Relaxed crystal structures

PF3 (Pnma), relaxed in PBE0:
{"group": "Pnma", "cell": {"a": 8.755, "b": 9.212, "c": 5}, "sites": [["P", "4c", 0.0088, 0.25, 0.0121], ["F", "4c", 0.0277, 0.25, 0.699], ["F", "8d", 0.1225, 0.1221, 0.0718]]}

PHF4 (Fmm2), relaxed in r2SCAN+rVV10:
{"group": "Fmm2", "cell": {"a": 7.365, "b": 6.414, "c": 6.084}, "sites": [["P", "4a", 0, 0, 0], ["H", "4a", 0, 0, 0.2271], ["F", "8c", 0, 0.2515, 0.0025], ["F", "8d", 0.1765, 0, -0.138]]}

PHF4 (P21/c), relaxed in r2SCAN+rVV10:
{"group": "P2_1/c", "cell": {"a": 4.447, "b": 7.815, "c": 9.224, "beta": 118.2}, "sites": [["P", "4e", 0.1872, 0.2138, 0.1779], ["H", "4e", 0.3374, 0.1083, 0.1104], ["F", "4e", 0.0558, 0.64, 0.921], ["F", "4e", 0.1311, 0.5824, 0.383], ["F", "4e", 0.2457, 0.1972, 0.3565], ["F", "4e", 0.4887, 0.6583, 0.7596]]}

NiP4F12 (I-43m), relaxed in r2SCAN+rVV10:
{"group": "I-43m", "cell": {"a": 8.379}, "sites": [["Ni", "2a", 0, 0, 0], ["P", "8c", 0.1421, 0.1421, 0.1421], ["F", "24g", 0.2611, 0.2611, 0.0625]]}

PH2F3 (Imm2), relaxed in r2SCAN+rVV10:
{"group": "Imm2", "cell": {"a": 4.935, "b": 6.209, "c": 4.395}, "sites": [["P", "2a", 0, 0, 0], ["H", "4c", 0.2542, 0, 0.135], ["F", "4d", 0, 0.264, 0.0076], ["F", "2a", 0, 0, -0.3542]]}

PHF4 (P212121), relaxed in r2SCAN+rVV10:
{"group": "P2_12_12_1", "cell": {"a": 4.411, "b": 7.729, "c": 8.338}, "sites": [["P", "4a", 0.1728, 0.4867, 0.1545], ["H", "4a", 0.3943, 0.3702, 0.1082], ["F", "4a", 0.0452, 0.6328, 0.0476], ["F", "4a", -0.0828, 0.3559, 0.0868], ["F", "4a", 0.0246, 0.4802, 0.3229], ["F", "4a", 0.4329, 0.6147, 0.2206]]}

PHF4 (Cmcm), relaxed in r2SCAN+rVV10:
{"group": "Cmcm", "cell": {"a": 6.262, "b": 6.118, "c": 7.76}, "sites": [["P", "4c", 0, -0.085, 0.25], ["H", "4c", 0, 0.1408, 0.25], ["F", "8g", 0.2575, -0.084, 0.25], ["F", "8f", 0, -0.2198, 0.4191]]}
